Relaxed point defects in Ge2SiSe6 (C2/c)

Each is one defect in a periodic cell, named by the atoms that it adds and removes. Nearby atoms may have rearranged, and its site needn't be the most stable one. Unless it was free, the lattice is the bulk crystal's, which may come from another functional.

Ga in place of one Ge atom (GaGe11Se36Si6, charge -1), relaxed in r2SCAN+rVV10:
54
Lattice="10.4132 0 5.5349 -9.1748 -6.6502 5.5191 9.1748 -6.6502 -5.5191" pbc="T T T"
Se 6.359 -7.597 -3.755
Ge 4.716 -7.776 -2.07
Se 9.38 -5.647 -1.731
Se 5.038 -5.686 -0.97
Ge 9.639 -7.745 -0.749
Se 5.265 -9.603 -0.63
Se 11.998 -8.055 -0.521
Se 1.071 -5.363 0.428
Se 14.116 -5.377 0.4
Se 1.166 -10.333 0.564
Se 7.7 -3.745 0.579
Ge 3.418 -5.527 0.731
Ge 16.458 -5.485 0.726
Se 8.106 -7.698 1.044
Se 1.566 -1.027 1.019
Si -0.635 -9.282 1.347
Si 12.409 -9.292 1.362
Si 5.876 -2.66 1.382
Se 3.69 -7.641 1.786
Ga 1.82 -12.151 2.034
Ge 8.323 -5.545 2.032
Se -2.532 -10.298 2.112
Se 4.197 -11.853 2.229
Se 10.613 -10.379 2.218
Se 4.03 -3.718 2.169
Se 10.676 -5.286 2.275
Se -2.385 -5.382 2.38
Se -0.268 -7.994 3.235
Se 12.782 -7.893 3.155
Se 6.245 -1.327 3.222
Se -0.199 -2.927 3.35
Se 6.45 -9.577 3.425
Se 12.949 -2.978 3.364
Ge 2.076 -7.788 3.503
Ge 8.594 -1.155 3.501
Se 6.717 -5.641 3.753
Si 4.558 -10.652 4.094
Si 11.084 -4.005 4.14
Si -2.011 -3.991 4.178
Se 2.333 -5.645 4.536
Se 8.922 -12.345 4.555
Ge -6.054 -7.832 4.832
Ge 7.006 -7.744 4.834
Se 9.226 -2.965 4.936
Se 2.751 -9.563 4.956
Se -3.687 -7.988 5.063
Se 9.346 -7.852 5.118
Se -1.607 -5.259 6.057
Se 5.129 -3.688 6.176
Ge 0.748 -5.497 6.272
Se 5.368 -7.593 6.516
Se 1.004 -7.643 7.275
Ge 5.679 -5.512 7.622
Se 4.065 -5.704 9.327

Ga in place of one Ge atom (GaGe11Se36Si6, charge +1), relaxed in r2SCAN+rVV10:
54
Lattice="10.4132 0 5.5349 -9.1748 -6.6502 5.5191 9.1748 -6.6502 -5.5191" pbc="T T T"
Se 9.655 -6.376 -2.811
Ge 4.722 -7.792 -2.013
Se 5.025 -5.661 -0.979
Ge 9.772 -7.957 -0.856
Se 5.332 -9.588 -0.541
Se 12.091 -7.935 -0.454
Se 1.052 -5.422 0.439
Se 1.224 -10.137 0.538
Se 14.172 -5.106 0.562
Se 7.714 -3.646 0.586
Se 8.043 -7.466 0.661
Ge 3.403 -5.456 0.715
Ge 16.518 -5.496 0.829
Se 1.127 -1.206 0.926
Si 12.411 -9.277 1.416
Si -0.648 -9.196 1.357
Si 5.873 -2.623 1.441
Se 16.691 -7.686 1.752
Se 3.721 -7.547 1.813
Ge 8.347 -5.477 1.989
Se 10.51 -10.271 2.164
Se 3.971 -3.642 2.16
Se 4.333 -12.03 2.262
Se -2.299 -10.436 2.314
Se 10.691 -5.323 2.299
Ga 2.15 -11.182 2.434
Se -2.482 -5.423 2.384
Se -0.303 -7.879 3.237
Se 12.793 -7.883 3.203
Se 6.408 -9.479 3.292
Ge 2.028 -7.669 3.434
Se -0.097 -3.215 3.409
Se 6.25 -1.407 3.351
Se 12.883 -2.9 3.54
Ge 8.602 -1.138 3.547
Se 6.68 -5.649 3.66
Si 4.717 -10.719 4.083
Si -2.041 -4.094 4.211
Si 11.033 -4.038 4.189
Se 2.511 -9.864 4.527
Se 8.883 -12.301 4.576
Se 2.491 -5.753 4.713
Ge 6.954 -7.719 4.811
Se 9.146 -3.021 4.947
Ge -6.103 -7.725 5.003
Se 9.292 -7.879 5.08
Se -3.746 -7.876 5.183
Se -1.585 -5.421 6.041
Se 5.051 -3.776 6.197
Ge 0.766 -5.519 6.329
Se 5.363 -7.724 6.55
Se 1.052 -7.643 7.365
Ge 5.576 -5.603 7.661
Se 3.976 -5.658 9.395

Ga in place of one Ge atom (GaGe11Se36Si6, atomic moments summing to 0.6 μB), relaxed in r2SCAN+rVV10:
54
Lattice="10.4132 0 5.5349 -9.1748 -6.6502 5.5191 9.1748 -6.6502 -5.5191" pbc="T T T"
Se 6.38 -7.591 -3.738
Ge 4.737 -7.735 -2.055
Se 9.366 -5.657 -1.712
Se 5.03 -5.635 -0.958
Se 5.247 -9.609 -0.659
Ge 9.606 -7.758 -0.723
Se 11.971 -8.009 -0.479
Se 14.143 -5.426 0.369
Se 1.042 -5.258 0.469
Se 1.25 -10.352 0.636
Se 7.742 -3.703 0.637
Ge 3.399 -5.481 0.738
Ge 16.493 -5.487 0.726
Se 8.039 -7.692 1.035
Se 1.545 -1.119 0.993
Si -0.6 -9.3 1.388
Si 12.411 -9.271 1.385
Si 5.871 -2.643 1.374
Se 3.659 -7.618 1.755
Ga 1.775 -12.275 2.047
Ge 8.303 -5.555 2.048
Se -2.497 -10.318 2.142
Se 4.176 -11.896 2.239
Se 10.606 -10.354 2.223
Se 4.075 -3.726 2.228
Se 10.66 -5.388 2.319
Se -2.384 -5.39 2.363
Se -0.256 -7.976 3.242
Se 12.799 -7.863 3.18
Se 6.229 -1.211 3.169
Se 12.889 -2.963 3.3
Se -0.194 -2.926 3.349
Se 6.447 -9.594 3.386
Ge 2.091 -7.771 3.512
Ge 8.604 -1.088 3.466
Se 6.722 -5.674 3.792
Si 4.577 -10.646 4.116
Si 11.05 -4 4.117
Si -2.017 -3.99 4.155
Se 2.367 -5.632 4.542
Se 8.959 -12.301 4.555
Ge -6.075 -7.848 4.791
Ge 7.028 -7.785 4.835
Se 2.75 -9.578 4.947
Se 9.151 -2.954 4.858
Se -3.707 -8.015 5.033
Se 9.386 -7.996 5.07
Se -1.598 -5.262 6.028
Se 5.118 -3.678 6.183
Ge 0.761 -5.463 6.258
Se 5.401 -7.619 6.53
Se 1.029 -7.605 7.261
Ge 5.679 -5.513 7.616
Se 4.05 -5.708 9.31

Zn in place of one Si atom (Ge12Se36Si5Zn, charge -2), relaxed in r2SCAN+rVV10:
54
Lattice="10.4132 0 5.5349 -9.1748 -6.6502 5.5191 9.1748 -6.6502 -5.5191" pbc="T T T"
Se 6.293 -7.653 -3.752
Ge 4.711 -7.807 -2.028
Se 9.351 -5.708 -1.874
Se 5.012 -5.696 -0.972
Ge 9.637 -7.788 -0.778
Se 5.299 -9.634 -0.592
Se 11.983 -8.008 -0.45
Se 1.067 -5.444 0.388
Se 14.111 -5.439 0.411
Se 7.724 -3.716 0.534
Se 1.336 -10.324 0.577
Ge 3.415 -5.543 0.746
Se 8.045 -7.646 0.95
Ge 16.455 -5.441 0.856
Se 1.579 -1.013 0.997
Si 12.386 -9.298 1.418
Zn -0.652 -9.237 1.38
Si 5.896 -2.651 1.354
Ge 1.823 -12.103 1.932
Se 3.698 -7.609 1.85
Ge 8.31 -5.518 2.004
Se 4.004 -3.659 2.113
Se 10.561 -10.354 2.246
Se -2.643 -10.304 2.184
Se 10.671 -5.267 2.24
Se 4.166 -12.092 2.374
Se -2.385 -5.46 2.384
Se 12.764 -7.947 3.24
Se 6.28 -1.362 3.226
Se -0.236 -7.78 3.332
Se -0.168 -2.999 3.349
Se 6.393 -9.621 3.38
Se 12.956 -2.993 3.362
Ge 2.034 -7.728 3.55
Se 6.617 -5.657 3.625
Ge 8.626 -1.13 3.555
Si 11.088 -4.037 4.134
Si 4.546 -10.683 4.151
Si -2.008 -4.042 4.167
Se 8.926 -12.356 4.666
Ge 7.052 -7.737 4.744
Se 2.464 -5.642 4.67
Ge -6.03 -7.816 4.782
Se 2.694 -9.613 4.913
Se -3.669 -7.956 5.05
Se 9.321 -7.741 4.998
Se 9.248 -2.989 4.951
Se -1.578 -5.258 6.067
Se 5.11 -3.657 6.188
Ge 0.782 -5.503 6.301
Se 5.369 -7.595 6.42
Se 1.043 -7.634 7.341
Ge 5.679 -5.546 7.557
Se 4.082 -5.698 9.282

Zn in place of one Si atom (Ge12Se36Si5Zn), loosely relaxed in r2SCAN+rVV10:
54
Lattice="10.4132 0 5.5349 -9.1748 -6.6502 5.5191 9.1748 -6.6502 -5.5191" pbc="T T T"
Se 6.311 -7.732 -3.682
Ge 4.687 -7.845 -1.981
Se 9.406 -5.644 -1.691
Se 5.029 -5.719 -0.975
Ge 9.619 -7.795 -0.69
Se 5.302 -9.647 -0.526
Se 11.964 -8.043 -0.437
Se 14.069 -5.562 0.409
Se 1.084 -5.518 0.377
Se 7.608 -3.671 0.451
Ge 3.43 -5.49 0.736
Ge 16.385 -5.592 0.879
Se 1.393 -0.846 0.942
Se 1.275 -10.031 1.04
Se 7.986 -7.576 0.985
Si 12.38 -9.326 1.425
Si 5.843 -2.583 1.364
Se 3.93 -7.527 1.878
Ge 8.282 -5.42 1.966
Se 3.878 -3.537 2.038
Ge 1.872 -12.163 2.14
Se -2.691 -10.355 2.099
Se 10.509 -10.366 2.191
Se 10.646 -5.158 2.203
Se 4.211 -12.002 2.338
Se -2.347 -5.419 2.41
Se 0.262 -8.798 2.793
Se 12.737 -7.987 3.261
Se 6.296 -1.408 3.291
Se 6.452 -9.598 3.43
Se -0.181 -2.964 3.414
Se 13.002 -2.999 3.462
Ge 2.335 -7.82 3.581
Se 6.597 -5.457 3.613
Ge 8.649 -1.166 3.554
Si 4.638 -10.71 4.211
Si -2.01 -4.042 4.218
Si 11.101 -4.046 4.158
Se 2.182 -5.621 4.433
Se 8.828 -12.349 4.653
Ge 6.944 -7.569 4.656
Ge -6.094 -7.752 4.815
Se 9.261 -7.633 4.751
Se 9.323 -2.942 5.034
Se 2.934 -9.542 5.126
Se -3.75 -7.781 5.142
Zn 9.228 -9.533 6.064
Se -1.616 -5.373 6.066
Se 5.077 -3.701 6.167
Ge 0.73 -5.548 6.296
Se 5.407 -7.534 6.457
Se 1.052 -7.669 7.322
Ge 5.703 -5.496 7.616
Se 4.03 -5.638 9.29

Zn in place of one Si atom (Ge12Se36Si5Zn, charge -1, atomic moments summing to 0.7 μB), relaxed in r2SCAN+rVV10:
54
Lattice="10.4132 0 5.5349 -9.1748 -6.6502 5.5191 9.1748 -6.6502 -5.5191" pbc="T T T"
Se 6.341 -7.612 -3.743
Ge 4.74 -7.789 -2.033
Se 9.351 -5.709 -1.843
Se 5.023 -5.684 -0.949
Ge 9.627 -7.81 -0.774
Se 5.278 -9.655 -0.636
Se 11.981 -8.017 -0.473
Se 1.046 -5.373 0.425
Se 14.099 -5.424 0.395
Se 1.357 -10.286 0.649
Se 7.753 -3.688 0.576
Ge 3.402 -5.527 0.749
Ge 16.444 -5.453 0.804
Se 8.021 -7.66 0.941
Se 1.542 -1.031 0.964
Si 12.412 -9.281 1.408
Si 5.896 -2.64 1.37
Zn -0.635 -9.232 1.513
Se 3.668 -7.611 1.832
Ge 1.789 -12.154 1.942
Ge 8.306 -5.534 2
Se -2.672 -10.301 2.172
Se 10.601 -10.343 2.25
Se 4.032 -3.681 2.152
Se 4.141 -12.073 2.335
Se 10.66 -5.371 2.29
Se -2.385 -5.495 2.389
Se 12.801 -7.885 3.201
Se 6.269 -1.301 3.216
Se 6.362 -9.627 3.332
Se -0.178 -2.991 3.319
Se 12.939 -3.002 3.337
Se -0.239 -7.715 3.381
Ge 8.622 -1.106 3.529
Ge 2.044 -7.705 3.57
Se 6.666 -5.684 3.678
Si 4.52 -10.672 4.133
Si 11.071 -4.031 4.122
Si -2.001 -4.048 4.153
Se 8.918 -12.313 4.623
Ge 7.055 -7.797 4.74
Se 2.499 -5.626 4.683
Ge -6.038 -7.829 4.765
Se 2.658 -9.623 4.903
Se 9.209 -2.984 4.907
Se 9.341 -7.921 4.993
Se -3.679 -7.953 5.061
Se -1.564 -5.241 6.062
Se 5.148 -3.646 6.197
Ge 0.799 -5.481 6.298
Se 5.396 -7.634 6.433
Se 1.059 -7.611 7.34
Ge 5.681 -5.553 7.555
Se 4.059 -5.723 9.255

Zn in place of one Si atom (Ge12Se36Si5Zn, charge +1, atomic moments summing to 0.6 μB), loosely relaxed in r2SCAN+rVV10:
54
Lattice="10.4132 0 5.5349 -9.1748 -6.6502 5.5191 9.1748 -6.6502 -5.5191" pbc="T T T"
Ge 4.599 -7.853 -2.005
Se 9.544 -5.531 -1.551
Se 4.947 -5.672 -1.126
Ge 9.687 -7.729 -0.613
Se 5.284 -9.584 -0.519
Se 12.038 -8.071 -0.391
Se 1.044 -5.487 0.34
Se 7.543 -3.763 0.486
Se 13.909 -5.207 0.644
Ge 3.398 -5.493 0.653
Ge 16.234 -5.655 0.871
Se 1.453 -10.048 0.984
Se 1.376 -0.728 1.009
Se 8.051 -7.583 1.079
Si 5.799 -2.643 1.386
Si 12.353 -9.431 1.452
Se 16.42 -7.887 1.633
Se 4.053 -7.441 1.856
Se 3.798 -3.552 1.981
Se -2.391 -10.593 2.065
Se 10.414 -10.402 2.134
Ge 8.326 -5.424 2.051
Ge 1.975 -12.101 2.241
Se 10.678 -5.059 2.211
Se -2.307 -5.272 2.382
Se 4.314 -12.009 2.481
Se 0.358 -8.556 2.462
Se 12.66 -8.132 3.315
Se 6.36 -9.474 3.409
Se -0.219 -2.781 3.4
Se 6.287 -1.681 3.414
Ge 2.359 -7.706 3.457
Se 13.036 -2.901 3.508
Ge 8.623 -1.184 3.517
Se -6.318 -5.614 3.813
Se 6.798 -5.471 3.85
Si 11.135 -3.958 4.169
Si -2.006 -3.924 4.219
Si 4.583 -10.58 4.267
Se 2.003 -5.528 4.298
Se 8.4 -12.22 4.385
Se 9.384 -8.041 4.785
Ge 7.089 -7.638 4.798
Ge -6.081 -7.699 4.919
Se 2.8 -9.412 5.045
Se 9.417 -2.8 5.098
Se -3.732 -7.769 5.218
Zn 9.475 -10.27 5.711
Se -1.685 -5.235 6.091
Se 4.945 -3.909 6.109
Ge 0.646 -5.574 6.23
Se 5.615 -7.707 6.648
Se 0.967 -7.702 7.241
Ge 5.746 -5.555 7.654

Zn in place of one Si atom (Ge12Se36Si5Zn, charge +2), relaxed in r2SCAN+rVV10:
54
Lattice="10.4132 0 5.5349 -9.1748 -6.6502 5.5191 9.1748 -6.6502 -5.5191" pbc="T T T"
Ge 4.443 -7.714 -2.412
Se 8.809 -8.693 -2.289
Se 4.38 -5.466 -1.719
Se 5.345 -9.323 -0.854
Se 10.603 -5.677 -0.899
Ge 10.033 -7.901 -0.377
Ge 3.042 -5.647 0.231
Se 0.739 -5.123 0.187
Ge 16.222 -5.405 0.44
Se 7.459 -4.81 0.365
Se 15.733 -7.676 0.934
Se 0.39 -11.19 0.983
Se 2.676 -7.892 1.016
Si 6.002 -3.359 1.292
Si 12.546 -9.947 1.663
Zn -1.953 -8.836 1.718
Se 9.025 -7.971 1.746
Se 2.484 -1.34 1.748
Se 3.975 -4.246 1.905
Se 4.2 -11.361 2.131
Se 10.676 -4.315 2.139
Se -1.668 -11.272 2.208
Ge 8.698 -5.644 2.228
Ge 2.043 -12.379 2.337
Se -1.818 -5.195 2.422
Se 5.469 -8.159 3.055
Ge 1.723 -7.378 3.111
Se 12.556 -8.308 3.217
Se -0.863 -7.263 3.314
Se 6.292 -2.286 3.294
Ge 8.355 -1.061 3.305
Se 13.05 -2.589 3.566
Se 8.102 -12.033 3.871
Si 4.297 -9.918 3.886
Se 2.148 -5.315 4.224
Se 7.465 -5.349 4.231
Si -1.754 -3.504 4.214
Si 11.036 -3.428 4.209
Se 2.109 -9.314 4.47
Se -5.374 -5.557 4.532
Ge 7.072 -7.635 4.713
Se 9.012 -8.863 4.912
Se -3.311 -8.5 5.12
Se 2.874 -2.542 5.091
Ge -5.589 -7.832 5.197
Se 9.573 -1.999 5.156
Se 4.997 -10.746 5.953
Ge 0.793 -5.637 6.177
Se -1.336 -4.463 6.197
Se 5.482 -4.04 6.507
Se 0.397 -7.905 6.787
Se 6.051 -7.924 6.96
Ge 6.112 -5.764 7.985
Se 2.026 -4.875 8.063

Ni in place of one Si atom (Ge12NiSe36Si5, charge -2, atomic moments summing to 1.7 μB), loosely relaxed in r2SCAN+rVV10:
54
Lattice="10.4132 0 5.5349 -9.1748 -6.6502 5.5191 9.1748 -6.6502 -5.5191" pbc="T T T"
Se 6.289 -7.602 -3.75
Ge 4.707 -7.791 -2.023
Se 9.37 -5.672 -1.853
Se 5.03 -5.669 -0.988
Ge 9.627 -7.772 -0.788
Se 5.294 -9.634 -0.607
Se 11.971 -8.035 -0.481
Se 1.064 -5.467 0.381
Se 14.071 -5.427 0.441
Se 7.692 -3.737 0.542
Se 1.447 -10.225 0.654
Ge 3.414 -5.536 0.721
Ge 16.417 -5.398 0.851
Se 8.07 -7.652 0.979
Se 1.535 -0.962 0.979
Ni -0.646 -9.445 1.377
Si 12.381 -9.307 1.393
Si 5.887 -2.647 1.378
Ge 1.855 -12.075 1.946
Se 3.762 -7.554 1.88
Ge 8.336 -5.517 2.023
Se 3.981 -3.653 2.096
Se 10.577 -10.386 2.233
Se -2.699 -10.233 2.16
Se 10.694 -5.248 2.236
Se 4.185 -12.121 2.419
Se -2.393 -5.459 2.373
Se -0.255 -7.919 3.176
Se 12.764 -7.94 3.204
Se -0.194 -2.969 3.326
Se 6.288 -1.413 3.278
Se 6.346 -9.593 3.365
Se 12.98 -2.979 3.382
Ge 2.008 -7.766 3.487
Ge 8.628 -1.09 3.58
Se 6.727 -5.66 3.718
Si 11.114 -4.031 4.142
Si 4.535 -10.681 4.172
Si -2.013 -4.042 4.153
Se 8.89 -12.278 4.639
Se 2.405 -5.649 4.592
Ge -6.033 -7.793 4.8
Ge 7.089 -7.788 4.799
Se 2.68 -9.603 4.907
Se 9.303 -2.94 4.97
Se 9.352 -7.993 5.07
Se -3.674 -7.906 5.101
Se -1.589 -5.26 6.055
Se 5.109 -3.668 6.182
Ge 0.771 -5.504 6.257
Se 5.336 -7.584 6.404
Se 0.999 -7.628 7.321
Ge 5.672 -5.55 7.556
Se 4.077 -5.683 9.285

Ni in place of one Si atom (Ge12NiSe36Si5), loosely relaxed in r2SCAN+rVV10:
54
Lattice="10.4132 0 5.5349 -9.1748 -6.6502 5.5191 9.1748 -6.6502 -5.5191" pbc="T T T"
Se 6.379 -7.565 -3.704
Ge 4.729 -7.766 -2.024
Se 9.367 -5.657 -1.774
Se 5.033 -5.621 -1.019
Ge 9.598 -7.794 -0.736
Se 5.331 -9.605 -0.608
Se 11.95 -8.001 -0.473
Se 1.07 -5.464 0.391
Se 14.073 -5.489 0.441
Se 7.693 -3.721 0.601
Ge 3.429 -5.464 0.714
Ge 16.423 -5.469 0.759
Se 1.521 -10.079 0.91
Se 1.429 -0.911 0.929
Se 8.026 -7.651 1.019
Ni -0.65 -9.631 1.365
Si 12.393 -9.292 1.381
Si 5.87 -2.626 1.4
Se 3.912 -7.487 1.848
Se -2.791 -10.105 1.935
Ge 1.838 -12.147 2.043
Ge 8.346 -5.525 2.053
Se 3.962 -3.611 2.134
Se 10.571 -10.382 2.175
Se -2.39 -5.434 2.343
Se 10.698 -5.326 2.284
Se 4.182 -12.15 2.37
Se -0.142 -8.136 2.973
Se 12.782 -7.958 3.223
Se -0.175 -2.959 3.336
Se 6.31 -1.364 3.273
Se 6.308 -9.626 3.353
Ge 2.168 -7.842 3.42
Se 12.937 -2.958 3.39
Ge 8.663 -1.106 3.542
Se 6.835 -5.674 3.847
Si -1.998 -4.042 4.141
Si 4.524 -10.756 4.166
Si 11.085 -4.033 4.151
Se 2.29 -5.669 4.454
Se 8.905 -12.26 4.581
Ge -6.059 -7.776 4.804
Se 2.716 -9.623 4.93
Ge 6.933 -7.859 4.851
Se 9.266 -2.942 4.964
Se -3.698 -7.92 5.09
Se 9.245 -8.196 5.244
Se -1.598 -5.355 5.994
Se 5.113 -3.646 6.15
Ge 0.756 -5.522 6.225
Se 5.201 -7.53 6.437
Se 1.045 -7.629 7.295
Ge 5.663 -5.493 7.569
Se 4.087 -5.642 9.323

Ni in place of one Si atom (Ge12NiSe36Si5, charge +2), loosely relaxed in r2SCAN+rVV10:
54
Lattice="10.4132 0 5.5349 -9.1748 -6.6502 5.5191 9.1748 -6.6502 -5.5191" pbc="T T T"
Ge 4.733 -7.809 -2
Se 9.341 -5.703 -1.727
Se 5.035 -5.636 -1.047
Se 5.418 -9.623 -0.576
Ge 9.656 -7.808 -0.645
Se 12.015 -7.844 -0.29
Se 0.943 -10.558 0.527
Se 1.09 -5.232 0.542
Se 14.143 -5.165 0.583
Ge 3.452 -5.497 0.713
Se 7.841 -3.654 0.679
Ge 16.489 -5.573 0.757
Se 7.966 -7.621 0.993
Se 1.544 -1.1 1.019
Ni -0.652 -9.274 1.338
Si 5.919 -2.625 1.349
Si 12.361 -9.295 1.472
Se 16.654 -7.729 1.727
Se 3.758 -7.647 1.71
Ge 1.753 -12.272 2.056
Se 10.427 -10.299 2.127
Ge 8.321 -5.535 2.078
Se -2.328 -10.443 2.203
Se -2.368 -5.195 2.167
Se 4.123 -3.726 2.196
Se 4.096 -11.923 2.274
Se 10.661 -5.537 2.482
Se -0.136 -7.64 2.809
Se 6.277 -1.188 3.118
Se 6.379 -9.621 3.344
Se 12.852 -2.954 3.337
Se 12.781 -8.155 3.425
Se -0.018 -2.997 3.43
Ge 2.171 -7.765 3.452
Ge 8.629 -1.127 3.454
Se -6.293 -5.674 3.813
Se 6.674 -5.658 3.787
Si -1.925 -4.024 4.116
Si 4.518 -10.656 4.16
Si 11.03 -4.009 4.176
Se 8.891 -12.3 4.529
Se 2.445 -5.662 4.542
Ge -6.049 -7.834 4.793
Ge 6.91 -7.813 4.794
Se 2.61 -9.617 4.886
Se -3.689 -8.124 4.927
Se 9.118 -2.983 4.87
Se 9.226 -7.664 5.374
Se -1.559 -5.536 5.82
Se 4.964 -3.768 6.116
Ge 0.78 -5.528 6.233
Se 5.377 -7.713 6.583
Se 1.122 -7.606 7.32
Ge 5.675 -5.552 7.571

Ni in place of one Si atom (Ge12NiSe36Si5, charge -4), loosely relaxed in r2SCAN+rVV10:
54
Lattice="10.4132 0 5.5349 -9.1748 -6.6502 5.5191 9.1748 -6.6502 -5.5191" pbc="T T T"
Se 6.299 -7.481 -3.787
Ge 4.674 -7.888 -2.127
Se 9.378 -5.636 -1.896
Se 4.995 -5.787 -1.06
Ge 9.626 -7.757 -0.825
Se 5.274 -9.702 -0.643
Se 11.978 -8.136 -0.542
Se 1.061 -5.633 0.255
Se 14.125 -5.377 0.449
Se 7.534 -3.821 0.394
Ge 3.391 -5.589 0.648
Se 1.559 -10.117 0.797
Se 1.438 -0.918 0.928
Se 8.116 -7.685 0.99
Ge 16.435 -5.132 1.104
Si 12.36 -9.392 1.341
Ni -0.687 -9.742 1.366
Si 5.839 -2.677 1.402
Se 3.866 -7.557 1.849
Ge 1.902 -12.077 1.933
Se 3.846 -3.656 1.948
Ge 8.297 -5.489 1.95
Se 10.666 -5.172 2.145
Se 10.579 -10.517 2.156
Se -2.393 -5.515 2.369
Se 4.212 -12.233 2.475
Se -2.735 -10.01 2.497
Se -0.208 -8.055 2.968
Se 12.706 -8.018 3.141
Se 6.352 -9.608 3.297
Se -0.247 -2.959 3.293
Se 6.306 -1.7 3.337
Ge 2.04 -7.856 3.36
Se 13.025 -3.054 3.419
Se 6.658 -5.609 3.627
Ge 8.687 -0.832 3.713
Si 4.574 -10.701 4.147
Si -2.021 -4.086 4.144
Si 11.086 -4.07 4.119
Se 2.292 -5.682 4.426
Ge 7.058 -7.733 4.694
Ge -6.078 -7.836 4.807
Se 2.734 -9.604 4.866
Se 9.354 -2.954 4.94
Se 9.263 -7.875 5.092
Se -3.752 -7.782 5.238
Se 9.182 -11.469 5.374
Se -1.567 -5.282 6.04
Ge 0.792 -5.699 6.213
Se 5.142 -3.699 6.185
Se 5.259 -7.591 6.298
Se 0.92 -7.81 7.217
Ge 5.667 -5.623 7.525
Se 4.055 -5.746 9.244

Ni in place of one Si atom (Ge12NiSe36Si5, charge -3, atomic moments summing to 0.9 μB), loosely relaxed in r2SCAN+rVV10:
54
Lattice="10.4132 0 5.5349 -9.1748 -6.6502 5.5191 9.1748 -6.6502 -5.5191" pbc="T T T"
Se 6.304 -7.482 -3.787
Ge 4.692 -7.848 -2.114
Se 9.439 -5.677 -1.818
Se 5.027 -5.768 -1.02
Ge 9.64 -7.813 -0.815
Se 5.272 -9.675 -0.668
Se 11.985 -8.145 -0.556
Se 1.062 -5.591 0.266
Se 14.097 -5.404 0.42
Se 7.567 -3.798 0.447
Ge 3.391 -5.582 0.661
Se 1.54 -10.137 0.8
Se 1.427 -0.936 0.904
Se 8.106 -7.685 0.971
Ge 16.399 -5.168 1.063
Ni -0.754 -9.694 1.286
Si 12.382 -9.393 1.337
Si 5.845 -2.669 1.431
Se 3.837 -7.566 1.847
Ge 1.878 -12.112 1.932
Ge 8.329 -5.501 1.952
Se 3.865 -3.667 1.985
Se 10.684 -5.195 2.147
Se 10.59 -10.49 2.171
Se 4.195 -12.193 2.424
Se -2.39 -5.506 2.355
Se -2.761 -10.033 2.458
Se -0.232 -8.051 2.979
Se 12.743 -7.99 3.123
Se 6.345 -9.628 3.29
Se -0.246 -2.955 3.255
Ge 2.024 -7.851 3.369
Se 13.03 -3.044 3.397
Se 6.293 -1.653 3.356
Se 6.73 -5.656 3.662
Ge 8.673 -0.82 3.739
Si 4.545 -10.699 4.135
Si -2.019 -4.072 4.125
Si 11.095 -4.05 4.108
Se 2.283 -5.681 4.434
Ge 7.043 -7.797 4.72
Ge -6.063 -7.838 4.797
Se 2.714 -9.597 4.878
Se 9.338 -2.959 4.915
Se 9.278 -7.94 5.135
Se -3.737 -7.803 5.235
Se 9.159 -11.499 5.332
Se -1.572 -5.254 6.034
Ge 0.786 -5.663 6.224
Se 5.158 -3.701 6.172
Se 5.262 -7.59 6.31
Se 0.907 -7.758 7.254
Ge 5.671 -5.609 7.531
Se 4.064 -5.74 9.249

Ni in place of one Si atom (Ge12NiSe36Si5, charge -1, atomic moments summing to 2.4 μB), loosely relaxed in r2SCAN+rVV10:
54
Lattice="10.4132 0 5.5349 -9.1748 -6.6502 5.5191 9.1748 -6.6502 -5.5191" pbc="T T T"
Ge 4.711 -7.828 -2.067
Se 9.341 -5.72 -1.798
Se 5.026 -5.708 -1.028
Ge 9.65 -7.82 -0.749
Se 5.311 -9.637 -0.616
Se 12.002 -8.022 -0.46
Se 1.066 -5.459 0.354
Se 14.108 -5.298 0.503
Se 7.67 -3.739 0.525
Se 1.259 -10.303 0.65
Ge 3.416 -5.548 0.688
Ge 16.467 -5.474 0.799
Se 8.057 -7.672 0.985
Se 1.513 -0.976 0.997
Ni -0.643 -9.226 1.34
Si 12.387 -9.327 1.397
Si 5.863 -2.658 1.371
Se 16.708 -7.667 1.732
Se 3.767 -7.605 1.806
Ge 1.803 -12.121 2.006
Ge 8.307 -5.526 2
Se -2.459 -10.336 2.15
Se 3.951 -3.67 2.073
Se 10.558 -10.393 2.206
Se 10.665 -5.283 2.234
Se -2.398 -5.421 2.33
Se 4.149 -12.09 2.394
Se -0.199 -7.766 3.086
Se 12.763 -7.978 3.223
Se 6.343 -9.6 3.338
Se -0.155 -3.001 3.345
Se 6.255 -1.432 3.279
Se 12.969 -2.983 3.384
Ge 2.087 -7.756 3.479
Ge 8.607 -1.145 3.518
Se 6.67 -5.636 3.687
Si -2.001 -4.049 4.141
Si 11.09 -4.033 4.117
Si 4.521 -10.666 4.161
Se 8.879 -12.331 4.563
Se 2.434 -5.66 4.599
Ge 6.996 -7.763 4.75
Ge -6.056 -7.807 4.811
Se 2.643 -9.613 4.893
Se 9.266 -2.967 4.945
Se -3.697 -7.92 5.095
Se 9.287 -7.828 5.082
Se -1.585 -5.326 6.007
Se 5.097 -3.714 6.172
Ge 0.774 -5.538 6.256
Se 5.359 -7.645 6.458
Se 1.008 -7.676 7.288
Ge 5.659 -5.571 7.576
Se 4.058 -5.693 9.3
